Relaxed structures: R-3m Ti5Al2C3(0001) on P-3m1 BaMg2As2(0001)

9 cells of Ti5Al2C3(0001) on 4 of BaMg2As2(0001), with [11-20] along [11-20]; the film is strained by −2.7% and −2.7% in the plane and +1.5% along its normal. The learned potential PET-MAD placed the film on the substrate, for up to three pairs of terminations. DFT then relaxed up to 6 Å on each side of the interface, with the rest of the substrate held and the rest of the film rigid, and the same atoms of each slab alone.

The interface (18 Al, 24 As, 12 Ba, 27 C, 24 Mg and 45 Ti atoms), relaxed in r2SCAN+rVV10:
150
Lattice="8.9361 0 0 -4.468 7.7389 0 0 0 50.4" pbc="T T F"
Mg 2.23 1.292 6.548
Mg 6.698 1.292 6.548
Mg -0.004 5.161 6.548
Mg 4.464 5.161 6.548
As -0.003 2.58 7.125
As 4.465 2.58 7.125
As -2.237 6.449 7.125
As 2.231 6.449 7.125
Ba 0.002 0.005 9.322
Ba 4.47 0.005 9.322
Ba -2.232 3.874 9.322
Ba 2.236 3.874 9.322
As 2.234 1.29 11.428
As 6.702 1.29 11.428
As 0 5.159 11.428
As 4.468 5.159 11.428
Mg 0 2.58 12.226
Mg 4.468 2.58 12.226
Mg -2.234 6.449 12.226
Mg 2.234 6.449 12.226
Mg 2.234 1.29 14.124
Mg 6.702 1.29 14.124
Mg 0 5.159 14.124
Mg 4.468 5.159 14.124
As 0 2.58 14.922
As 4.468 2.58 14.922
As -2.234 6.449 14.922
As 2.234 6.449 14.922
Ba 0 0 17.039
Ba 4.468 0 17.039
Ba -2.234 3.869 17.039
Ba 2.234 3.869 17.039
As 2.234 1.29 19.157
As 6.702 1.29 19.157
As 0 5.159 19.157
As 4.468 5.159 19.157
Mg 0 2.58 19.955
Mg 4.468 2.58 19.955
Mg -2.234 6.449 19.955
Mg 2.234 6.449 19.955
Mg 2.234 1.29 21.852
Mg 6.702 1.29 21.852
Mg 0 5.159 21.852
Mg 4.468 5.159 21.852
As 0 2.58 22.651
As 4.468 2.58 22.651
As -2.234 6.449 22.651
As 2.234 6.449 22.651
Ba -2.239 3.9 24.459
Ba -4.322 7.608 24.842
Ba -0.144 7.617 24.825
Ba 2.234 3.87 24.935
As 6.699 1.368 25.983
Mg -0.446 2.416 27.545
Mg 4.898 2.415 27.547
Mg -2.214 5.615 27.477
As 0.431 5.114 27.615
As 4.077 5.138 27.616
Mg 2.235 7.132 27.555
As 2.235 1.042 27.712
Ti 2.222 4.166 29.769
Ti 0.753 1.541 29.945
Ti 6.697 1.569 29.894
Ti -0.78 4.173 29.882
Ti 5.233 4.175 29.881
Ti 0.717 6.735 29.918
Ti 3.732 6.737 29.924
Ti 3.699 1.544 29.951
Ti -2.24 6.803 29.973
C 0.746 3.306 30.937
C 3.709 3.307 30.938
C 5.212 0.714 31.009
C 8.177 0.715 31.012
C 6.694 3.29 30.997
C -0.763 5.881 31.006
C 2.225 5.859 30.951
C 5.213 5.882 31.006
C 2.225 0.727 31.082
Ti -0.752 2.442 32.295
Ti 5.207 2.441 32.296
Ti 2.226 2.459 32.298
Ti -2.24 5.013 32.31
Ti 0.743 5.008 32.286
Ti 3.708 5.008 32.285
Ti -3.742 7.596 32.331
Ti -0.742 7.596 32.332
Ti 2.225 7.591 32.304
C 0.738 1.582 33.605
C 3.718 1.582 33.605
C 6.695 1.577 33.599
C -0.749 4.156 33.598
C 2.227 4.16 33.595
C 5.203 4.156 33.599
C -2.241 6.733 33.612
C 0.741 6.731 33.604
C 3.714 6.73 33.605
Ti 2.226 0.718 34.707
Ti 5.205 0.718 34.707
Ti 8.184 0.718 34.707
Ti 0.737 3.297 34.707
Ti 3.716 3.297 34.707
Ti 6.694 3.297 34.707
Ti -0.752 5.877 34.707
Ti 2.226 5.877 34.707
Ti 5.205 5.877 34.707
Al -0.752 2.438 37.008
Al 2.226 2.438 37.008
Al 5.205 2.438 37.008
Al -2.242 5.018 37.008
Al 0.737 5.018 37.008
Al 3.716 5.018 37.008
Al -3.731 7.597 37.008
Al -0.752 7.597 37.008
Al 2.226 7.597 37.008
Ti 2.227 0.717 39.276
Ti 5.206 0.717 39.276
Ti 8.185 0.717 39.276
Ti 0.738 3.297 39.276
Ti 3.717 3.297 39.276
Ti 6.695 3.297 39.276
Ti -0.752 5.877 39.276
Ti 2.227 5.877 39.276
Ti 5.206 5.877 39.276
C 0.738 1.576 40.442
C 3.717 1.576 40.442
C 6.695 1.576 40.442
C -0.751 4.156 40.442
C 2.227 4.156 40.442
C 5.206 4.156 40.442
C -2.241 6.736 40.442
C 0.738 6.736 40.442
C 3.717 6.736 40.442
Ti -0.751 2.437 41.622
Ti 2.227 2.437 41.622
Ti 5.206 2.437 41.622
Ti -2.241 5.016 41.622
Ti 0.738 5.016 41.622
Ti 3.717 5.016 41.622
Ti -3.73 7.596 41.622
Ti -0.751 7.596 41.622
Ti 2.227 7.596 41.622
Al 2.231 0.715 43.877
Al 5.21 0.715 43.877
Al 8.188 0.715 43.877
Al 0.742 3.294 43.877
Al 3.72 3.294 43.877
Al 6.699 3.294 43.877
Al -0.748 5.874 43.877
Al 2.231 5.874 43.877
Al 5.21 5.874 43.877

The strained slab of R-3m Ti5Al2C3(0001) alone (18 Al, 27 C and 45 Ti atoms), relaxed in r2SCAN+rVV10:
90
Lattice="8.9361 0 0 -4.468 7.7389 0 0 0 28" pbc="T T F"
Ti 0.74 1.551 7.04
Ti 3.719 1.551 7.04
Ti 6.697 1.551 7.04
Ti -0.749 4.13 7.04
Ti 2.229 4.131 7.04
Ti 5.208 4.13 7.04
Ti -2.239 6.71 7.04
Ti 0.74 6.71 7.04
Ti 3.719 6.71 7.04
C 2.226 0.693 8.112
C 5.205 0.693 8.112
C 8.184 0.693 8.112
C 0.737 3.272 8.112
C 3.716 3.272 8.112
C 6.694 3.272 8.112
C -0.752 5.852 8.112
C 2.226 5.852 8.112
C 5.205 5.852 8.112
Ti -0.752 2.412 9.438
Ti 2.227 2.412 9.438
Ti 5.205 2.412 9.438
Ti -2.241 4.992 9.438
Ti 0.737 4.992 9.438
Ti 3.716 4.992 9.438
Ti -3.731 7.572 9.438
Ti -0.752 7.572 9.438
Ti 2.227 7.572 9.438
C 0.739 1.551 10.736
C 3.718 1.551 10.736
C 6.697 1.551 10.736
C -0.75 4.131 10.736
C 2.229 4.131 10.736
C 5.207 4.131 10.736
C -2.239 6.711 10.736
C 0.739 6.711 10.736
C 3.718 6.711 10.736
Ti 2.227 0.692 11.839
Ti 5.206 0.692 11.839
Ti 8.184 0.692 11.839
Ti 0.738 3.272 11.839
Ti 3.717 3.272 11.839
Ti 6.695 3.272 11.839
Ti -0.752 5.852 11.839
Ti 2.227 5.852 11.839
Ti 5.206 5.852 11.839
Al -0.751 2.413 14.14
Al 2.227 2.413 14.14
Al 5.206 2.413 14.14
Al -2.241 4.992 14.14
Al 0.738 4.992 14.14
Al 3.717 4.992 14.14
Al -3.73 7.572 14.14
Al -0.751 7.572 14.14
Al 2.227 7.572 14.14
Ti 2.228 0.692 16.407
Ti 5.207 0.692 16.407
Ti 8.185 0.692 16.407
Ti 0.739 3.272 16.407
Ti 3.717 3.272 16.407
Ti 6.696 3.272 16.407
Ti -0.751 5.851 16.407
Ti 2.228 5.851 16.407
Ti 5.207 5.851 16.407
C 0.739 1.551 17.573
C 3.718 1.551 17.573
C 6.696 1.551 17.573
C -0.75 4.131 17.573
C 2.228 4.131 17.573
C 5.207 4.131 17.573
C -2.24 6.71 17.573
C 0.739 6.71 17.573
C 3.718 6.71 17.573
Ti -0.75 2.412 18.754
Ti 2.228 2.412 18.754
Ti 5.207 2.412 18.754
Ti -2.24 4.991 18.754
Ti 0.739 4.991 18.754
Ti 3.718 4.991 18.754
Ti -3.729 7.571 18.754
Ti -0.75 7.571 18.754
Ti 2.228 7.571 18.754
Al 2.232 0.69 21.009
Al 5.211 0.69 21.009
Al 8.189 0.69 21.009
Al 0.743 3.269 21.009
Al 3.721 3.269 21.009
Al 6.7 3.269 21.009
Al -0.747 5.849 21.009
Al 2.232 5.849 21.009
Al 5.211 5.849 21.009

The interface (18 Al, 24 As, 12 Ba, 27 C, 24 Mg and 45 Ti atoms), relaxed in r2SCAN+rVV10:
150
Lattice="8.9361 0 0 -4.468 7.7389 0 0 0 51.2" pbc="T T F"
Mg 2.23 1.292 6.897
Mg 6.698 1.292 6.897
Mg -0.004 5.161 6.897
Mg 4.464 5.161 6.897
As -0.003 2.58 7.473
As 4.465 2.58 7.473
As -2.237 6.449 7.473
As 2.231 6.449 7.473
Ba 0.002 0.005 9.671
Ba 4.47 0.005 9.671
Ba -2.232 3.874 9.671
Ba 2.236 3.874 9.671
As 2.234 1.29 11.777
As 6.702 1.29 11.777
As 0 5.159 11.777
As 4.468 5.159 11.777
Mg 0 2.58 12.575
Mg 4.468 2.58 12.575
Mg -2.234 6.449 12.575
Mg 2.234 6.449 12.575
Mg 2.234 1.29 14.472
Mg 6.702 1.29 14.472
Mg 0 5.159 14.472
Mg 4.468 5.159 14.472
As 0 2.58 15.271
As 4.468 2.58 15.271
As -2.234 6.449 15.271
As 2.234 6.449 15.271
Ba 0 0 17.388
Ba 4.468 0 17.388
Ba -2.234 3.869 17.388
Ba 2.234 3.869 17.388
As 2.234 1.29 19.505
As 6.702 1.29 19.505
As 0 5.159 19.505
As 4.468 5.159 19.505
Mg 0 2.58 20.304
Mg 4.468 2.58 20.304
Mg -2.234 6.449 20.304
Mg 2.234 6.449 20.304
Mg 2.234 1.29 22.201
Mg 6.702 1.29 22.201
Mg 0 5.159 22.201
Mg 4.468 5.159 22.201
As 0 2.58 22.999
As 4.468 2.58 22.999
As -2.234 6.449 22.999
As 2.234 6.449 22.999
Ba 2.28 3.841 25.139
Ba -2.235 3.873 25.057
Ba -4.44 7.722 25.113
Ba -0.004 7.737 25.058
As 0.041 5.136 27.005
As 6.719 1.279 27.057
As 2.242 1.224 27.465
As 4.529 5.181 27.467
Mg -0.101 2.612 27.926
Mg -2.079 6.359 27.897
Mg 2.157 6.52 27.932
Mg 4.593 2.505 27.981
Al 2.183 0.578 30.227
Al 5.032 5.503 30.216
Al 5.173 0.327 30.416
Al 8.152 0.421 30.441
Al 6.74 3.038 30.413
Al -0.716 5.53 30.412
Al 3.63 3.024 30.56
Al 0.725 3.053 30.57
Al 2.151 5.517 30.563
Ti -3.767 7.295 32.633
Ti -0.798 2.13 32.72
Ti 2.19 2.127 32.687
Ti 5.184 2.127 32.699
Ti -2.278 4.708 32.665
Ti 0.682 4.727 32.716
Ti 3.687 4.72 32.687
Ti -0.783 7.298 32.665
Ti 2.191 7.305 32.718
C 0.701 1.263 33.798
C 3.684 1.271 33.801
C 6.658 1.276 33.827
C -0.8 3.858 33.819
C 2.196 3.853 33.806
C 5.175 3.854 33.801
C -2.279 6.436 33.774
C 0.693 6.445 33.819
C 3.691 6.441 33.798
Ti 2.192 0.409 35.09
Ti 5.168 0.413 35.106
Ti 8.155 0.411 35.101
Ti 0.704 2.993 35.102
Ti 3.682 2.994 35.096
Ti 6.66 2.998 35.106
Ti -0.793 5.578 35.098
Ti 2.195 5.574 35.102
Ti 5.176 5.577 35.09
C -0.784 2.133 36.401
C 2.195 2.133 36.401
C 5.173 2.133 36.401
C -2.273 4.713 36.401
C 0.706 4.713 36.401
C 3.684 4.713 36.401
C -3.763 7.292 36.401
C -0.784 7.292 36.401
C 2.195 7.292 36.401
Ti 0.705 1.274 37.514
Ti 3.684 1.274 37.514
Ti 6.663 1.274 37.514
Ti -0.784 3.853 37.514
Ti 2.195 3.853 37.514
Ti 5.174 3.853 37.514
Ti -2.273 6.433 37.514
Ti 0.706 6.433 37.514
Ti 3.684 6.433 37.514
Al 2.195 0.414 39.815
Al 5.174 0.414 39.815
Al 8.152 0.414 39.815
Al 0.706 2.994 39.815
Al 3.684 2.994 39.815
Al 6.663 2.994 39.815
Al -0.784 5.574 39.815
Al 2.195 5.574 39.815
Al 5.174 5.574 39.815
Ti 0.705 1.272 42.089
Ti 3.684 1.272 42.089
Ti 6.663 1.272 42.089
Ti -0.784 3.852 42.089
Ti 2.195 3.852 42.089
Ti 5.173 3.852 42.089
Ti -2.273 6.431 42.089
Ti 0.705 6.431 42.089
Ti 3.684 6.431 42.089
C -0.785 2.131 43.254
C 2.194 2.131 43.254
C 5.173 2.131 43.254
C -2.274 4.71 43.254
C 0.705 4.71 43.254
C 3.683 4.71 43.254
C -3.763 7.29 43.254
C -0.785 7.29 43.254
C 2.194 7.29 43.254
Ti 2.193 0.41 44.437
Ti 5.171 0.41 44.437
Ti 8.15 0.41 44.437
Ti 0.703 2.989 44.437
Ti 3.682 2.989 44.437
Ti 6.661 2.989 44.437
Ti -0.786 5.569 44.437
Ti 2.193 5.569 44.437
Ti 5.171 5.569 44.437

The strained slab of R-3m Ti5Al2C3(0001) alone (18 Al, 27 C and 45 Ti atoms), relaxed in r2SCAN+rVV10:
90
Lattice="8.9361 0 0 -4.468 7.7389 0 0 0 28" pbc="T T F"
Al 2.229 0.388 7.003
Al 5.208 0.388 7.003
Al 8.186 0.388 7.003
Al 0.739 2.967 7.003
Al 3.718 2.968 7.003
Al 6.697 2.967 7.003
Al -0.75 5.547 7.003
Al 2.229 5.547 7.003
Al 5.207 5.547 7.003
Ti -0.755 2.111 9.267
Ti 2.224 2.111 9.267
Ti 5.202 2.111 9.267
Ti -2.244 4.69 9.268
Ti 0.734 4.69 9.268
Ti 3.713 4.69 9.268
Ti -3.734 7.27 9.267
Ti -0.755 7.27 9.267
Ti 2.224 7.27 9.267
C 0.734 1.251 10.383
C 3.713 1.251 10.383
C 6.691 1.251 10.383
C -0.755 3.83 10.383
C 2.223 3.83 10.383
C 5.202 3.831 10.383
C -2.245 6.41 10.383
C 0.734 6.41 10.383
C 3.713 6.41 10.383
Ti 2.224 0.39 11.676
Ti 5.203 0.39 11.676
Ti 8.182 0.39 11.676
Ti 0.735 2.97 11.676
Ti 3.714 2.97 11.676
Ti 6.692 2.97 11.676
Ti -0.754 5.55 11.676
Ti 2.224 5.55 11.676
Ti 5.203 5.55 11.676
C -0.752 2.109 12.977
C 2.227 2.109 12.977
C 5.205 2.109 12.977
C -2.241 4.689 12.977
C 0.737 4.689 12.977
C 3.716 4.689 12.977
C -3.731 7.268 12.977
C -0.752 7.268 12.977
C 2.227 7.268 12.977
Ti 0.737 1.249 14.09
Ti 3.716 1.249 14.09
Ti 6.695 1.249 14.09
Ti -0.752 3.829 14.09
Ti 2.227 3.829 14.09
Ti 5.205 3.829 14.09
Ti -2.241 6.409 14.09
Ti 0.737 6.409 14.09
Ti 3.716 6.409 14.09
Al 2.227 0.39 16.392
Al 5.205 0.39 16.392
Al 8.184 0.39 16.392
Al 0.737 2.97 16.392
Al 3.716 2.97 16.392
Al 6.695 2.97 16.392
Al -0.752 5.55 16.392
Al 2.227 5.55 16.392
Al 5.205 5.55 16.392
Ti 0.737 1.248 18.665
Ti 3.716 1.248 18.665
Ti 6.695 1.248 18.665
Ti -0.752 3.828 18.665
Ti 2.227 3.828 18.665
Ti 5.205 3.828 18.665
Ti -2.241 6.407 18.665
Ti 0.737 6.407 18.665
Ti 3.716 6.407 18.665
C -0.753 2.107 19.83
C 2.226 2.107 19.83
C 5.205 2.107 19.83
C -2.242 4.686 19.83
C 0.737 4.686 19.83
C 3.715 4.686 19.83
C -3.731 7.266 19.83
C -0.753 7.266 19.83
C 2.226 7.266 19.83
Ti 2.225 0.386 21.013
Ti 5.203 0.386 21.013
Ti 8.182 0.386 21.013
Ti 0.735 2.965 21.013
Ti 3.714 2.965 21.013
Ti 6.693 2.965 21.013
Ti -0.754 5.545 21.013
Ti 2.225 5.545 21.013
Ti 5.203 5.545 21.013

The interface (18 Al, 24 As, 12 Ba, 27 C, 24 Mg and 45 Ti atoms), relaxed in r2SCAN+rVV10:
150
Lattice="8.9361 0 0 -4.468 7.7389 0 0 0 50.4" pbc="T T F"
Mg 2.23 1.292 6.503
Mg 6.698 1.292 6.503
Mg -0.004 5.161 6.503
Mg 4.464 5.161 6.503
As -0.003 2.58 7.079
As 4.465 2.58 7.079
As -2.237 6.449 7.079
As 2.231 6.449 7.079
Ba 0.002 0.005 9.277
Ba 4.47 0.005 9.277
Ba -2.232 3.874 9.277
Ba 2.236 3.874 9.277
As 2.234 1.29 11.383
As 6.702 1.29 11.383
As 0 5.159 11.383
As 4.468 5.159 11.383
Mg 0 2.58 12.181
Mg 4.468 2.58 12.181
Mg -2.234 6.449 12.181
Mg 2.234 6.449 12.181
Mg 2.234 1.29 14.078
Mg 6.702 1.29 14.078
Mg 0 5.159 14.078
Mg 4.468 5.159 14.078
As 0 2.58 14.877
As 4.468 2.58 14.877
As -2.234 6.449 14.877
As 2.234 6.449 14.877
Ba 0 0 16.994
Ba 4.468 0 16.994
Ba -2.234 3.869 16.994
Ba 2.234 3.869 16.994
As 2.234 1.29 19.111
As 6.702 1.29 19.111
As 0 5.159 19.111
As 4.468 5.159 19.111
Mg 0 2.58 19.91
Mg 4.468 2.58 19.91
Mg -2.234 6.449 19.91
Mg 2.234 6.449 19.91
Mg 2.234 1.29 21.807
Mg 6.702 1.29 21.807
Mg 0 5.159 21.807
Mg 4.468 5.159 21.807
As 0 2.58 22.605
As 4.468 2.58 22.605
As -2.234 6.449 22.605
As 2.234 6.449 22.605
Ba 2.233 3.874 24.692
Ba 0.026 7.724 24.743
Ba 4.464 7.738 24.692
Ba -2.196 3.847 24.755
As 4.51 5.135 26.635
As 2.246 1.283 26.711
As 6.701 1.233 27.122
As 0.05 5.187 27.124
Mg 0.114 2.513 27.644
Mg 4.369 2.618 27.578
Mg 2.378 6.367 27.55
Mg -2.315 6.516 27.579
Al 6.527 0.627 29.9
Al 0.47 5.609 29.892
Al 0.618 0.392 30.116
Al 3.572 0.498 30.141
Al 2.183 3.103 30.116
Al 3.626 5.619 30.121
Al -0.969 3.115 30.224
Al 5.073 3.126 30.26
Al -2.425 5.615 30.256
Ti 2.069 4.795 32.342
Ti 0.591 7.375 32.306
Ti 3.564 7.384 32.343
Ti 0.597 2.211 32.377
Ti 3.551 2.212 32.41
Ti 6.542 2.204 32.36
Ti -0.892 4.806 32.36
Ti 5.032 4.811 32.399
Ti -2.394 7.392 32.41
C 5.054 1.346 33.543
C 8.036 1.356 33.544
C 0.589 3.936 33.544
C 6.547 3.936 33.546
C -0.893 6.523 33.543
C 2.072 6.519 33.52
C 2.07 1.361 33.582
C 3.551 3.94 33.566
C 5.045 6.528 33.566
Ti 0.579 0.499 34.722
Ti 3.576 0.492 34.718
Ti 6.544 0.49 34.697
Ti -0.902 3.077 34.705
Ti 2.07 3.083 34.722
Ti 5.058 3.075 34.709
Ti -2.388 5.656 34.709
Ti 0.594 5.661 34.696
Ti 3.553 5.664 34.709
Al 0.582 2.22 37.005
Al 3.56 2.22 37.005
Al 6.539 2.22 37.005
Al -0.908 4.8 37.005
Al 2.071 4.8 37.005
Al 5.05 4.8 37.005
Al -2.397 7.379 37.005
Al 0.582 7.379 37.005
Al 3.56 7.379 37.005
Ti 0.582 0.501 39.306
Ti 3.561 0.501 39.306
Ti 6.539 0.501 39.306
Ti -0.907 3.081 39.306
Ti 2.071 3.081 39.306
Ti 5.05 3.081 39.306
Ti -2.397 5.66 39.306
Ti 0.582 5.66 39.306
Ti 3.561 5.66 39.306
C 2.072 1.361 40.417
C 5.05 1.361 40.417
C 8.029 1.361 40.417
C 0.582 3.941 40.417
C 3.561 3.941 40.417
C 6.54 3.941 40.417
C -0.907 6.521 40.417
C 2.072 6.521 40.417
C 5.05 6.521 40.417
Ti 0.58 2.22 41.715
Ti 3.559 2.22 41.715
Ti 6.537 2.22 41.715
Ti -0.909 4.8 41.715
Ti 2.069 4.8 41.715
Ti 5.048 4.8 41.715
Ti -2.399 7.379 41.715
Ti 0.58 7.379 41.715
Ti 3.559 7.379 41.715
C 0.582 0.5 43.047
C 3.561 0.5 43.047
C 6.54 0.5 43.047
C -0.907 3.08 43.047
C 2.072 3.08 43.047
C 5.051 3.08 43.047
C -2.396 5.66 43.047
C 0.583 5.66 43.047
C 3.561 5.66 43.047
Ti 2.07 1.359 44.15
Ti 5.049 1.359 44.15
Ti 8.027 1.359 44.15
Ti 0.581 3.939 44.15
Ti 3.559 3.939 44.15
Ti 6.538 3.939 44.15
Ti -0.909 6.518 44.15
Ti 2.07 6.518 44.15
Ti 5.049 6.518 44.15

The strained slab of R-3m Ti5Al2C3(0001) alone (18 Al, 27 C and 45 Ti atoms), relaxed in r2SCAN+rVV10:
90
Lattice="8.9361 0 0 -4.468 7.7389 0 0 0 28" pbc="T T F"
Al 0.731 0.412 6.986
Al 3.709 0.412 6.986
Al 6.688 0.412 6.986
Al -0.759 2.991 6.986
Al 2.22 2.992 6.986
Al 5.199 2.991 6.986
Al -2.248 5.571 6.986
Al 0.73 5.571 6.986
Al 3.709 5.571 6.986
Ti 0.725 2.135 9.235
Ti 3.704 2.135 9.235
Ti 6.682 2.135 9.235
Ti -0.764 4.715 9.235
Ti 2.214 4.715 9.235
Ti 5.193 4.715 9.235
Ti -2.254 7.294 9.235
Ti 0.725 7.294 9.235
Ti 3.704 7.294 9.235
C 2.215 1.275 10.413
C 5.193 1.275 10.413
C 8.172 1.275 10.413
C 0.725 3.855 10.413
C 3.704 3.855 10.413
C 6.683 3.855 10.413
C -0.764 6.434 10.413
C 2.215 6.434 10.413
C 5.193 6.434 10.413
Ti 0.726 0.414 11.57
Ti 3.705 0.414 11.57
Ti 6.684 0.414 11.57
Ti -0.763 2.994 11.57
Ti 2.216 2.994 11.57
Ti 5.194 2.994 11.57
Ti -2.252 5.574 11.57
Ti 0.727 5.574 11.57
Ti 3.705 5.574 11.57
Al 0.721 2.137 13.863
Al 3.7 2.137 13.863
Al 6.678 2.137 13.863
Al -0.768 4.717 13.863
Al 2.21 4.717 13.863
Al 5.189 4.717 13.863
Al -2.258 7.296 13.863
Al 0.721 7.296 13.863
Al 3.7 7.296 13.863
Ti 0.722 0.418 16.163
Ti 3.7 0.418 16.163
Ti 6.679 0.418 16.163
Ti -0.768 2.998 16.163
Ti 2.211 2.998 16.163
Ti 5.19 2.998 16.163
Ti -2.257 5.577 16.163
Ti 0.722 5.577 16.163
Ti 3.7 5.577 16.163
C 2.211 1.278 17.274
C 5.19 1.278 17.274
C 8.169 1.278 17.274
C 0.722 3.858 17.274
C 3.701 3.858 17.274
C 6.679 3.858 17.274
C -0.767 6.438 17.274
C 2.211 6.438 17.274
C 5.19 6.438 17.274
Ti 0.719 2.137 18.572
Ti 3.698 2.137 18.572
Ti 6.677 2.137 18.572
Ti -0.77 4.717 18.572
Ti 2.209 4.717 18.572
Ti 5.188 4.717 18.572
Ti -2.259 7.296 18.572
Ti 0.719 7.296 18.572
Ti 3.698 7.296 18.572
C 0.722 0.417 19.905
C 3.701 0.417 19.905
C 6.679 0.417 19.905
C -0.767 2.997 19.905
C 2.211 2.997 19.905
C 5.19 2.997 19.905
C -2.257 5.577 19.905
C 0.722 5.577 19.905
C 3.701 5.577 19.905
Ti 2.209 1.276 21.008
Ti 5.188 1.276 21.008
Ti 8.167 1.276 21.008
Ti 0.72 3.856 21.008
Ti 3.699 3.856 21.008
Ti 6.678 3.856 21.008
Ti -0.769 6.436 21.008
Ti 2.209 6.436 21.008
Ti 5.188 6.436 21.008
